Relaxed surfaces of Ag2SnTe2Se (Cmc21)

Miller indices refer to the conventional cell with roughly a = 13.7 Å, b = 7.8 Å, c = 7.4 Å. A slab's termination, or an adsorbate's site, needn't be the most stable one. Unless it was free, the lattice is the bulk crystal's, which may come from another functional.

A (100) slab (8 Ag, 4 Se, 4 Sn and 8 Te atoms), relaxed in r2SCAN+rVV10:
24
Lattice="7.2447 0 0 0 7.6246 0 0 0 25.6536" pbc="T T F"
Te 0.881 1.469 7.144
Te 4.503 6.155 7.144
Ag 3.34 0.807 8.1
Ag 6.963 6.818 8.1
Sn 0.128 2.586 9.486
Se 4.699 2.596 9.491
Se 1.077 5.029 9.491
Sn 3.75 5.039 9.486
Ag 3.664 1.26 11.52
Ag 0.042 6.365 11.52
Te 0.934 1.339 11.765
Te 4.557 6.286 11.765
Te 4.557 2.474 13.888
Te 0.934 5.151 13.888
Ag 0.042 2.553 14.134
Ag 3.664 5.072 14.134
Se 1.077 1.217 16.162
Sn 3.75 1.227 16.168
Sn 0.128 6.398 16.168
Se 4.699 6.408 16.162
Ag 6.963 3.006 17.554
Ag 3.34 4.619 17.554
Te 4.503 2.343 18.51
Te 0.881 5.281 18.51

A (201) slab (12 Ag, 6 Se, 6 Sn and 12 Te atoms), relaxed in r2SCAN+rVV10 with the first 14 atoms held:
36
Lattice="7.6246 0 0 3.8123 9.8867 0 0 0 28.9489" pbc="T T F"
Te 1.338 0.899 11.889
Sn 8.838 7.201 12.13
Se 6.386 6.508 12.774
Ag 2.533 3.152 13.028
Te 5.15 2.398 13.503
Ag 5.091 8.66 13.637
Te 10.099 8.132 14.354
Sn 6.411 4.547 14.595
Se 8.863 3.853 15.239
Ag 5.091 0.498 15.493
Te 6.287 9.63 15.968
Ag 2.533 6.006 16.102
Te 5.15 5.477 16.819
Sn 1.214 1.893 17.06
Sn 5.688 1.623 7.948
Se 3 1.942 7.944
Te 5.155 7.909 8.259
Te 6.359 3.998 9.127
Ag 1.383 3.497 9.349
Ag 10.685 9.24 9.267
Sn 2.549 0.051 9.598
Ag 5.108 6.27 10.45
Se 8.67 9.472 10.784
Ag 6.564 2.014 11.062
Te 2.669 5.155 11.08
Se 6.382 1.25 17.619
Ag 6.322 7.836 18.092
Te 8.902 6.902 18.51
Ag 5.578 3.582 18.809
Te 2.632 3.164 19.008
Sn 10.269 9.087 19.337
Ag 2.526 0.622 19.981
Se 4.906 8.434 20.225
Ag 8.045 2.853 20.422
Te 4.94 0.365 21.427
Te 5.674 3.029 21.532
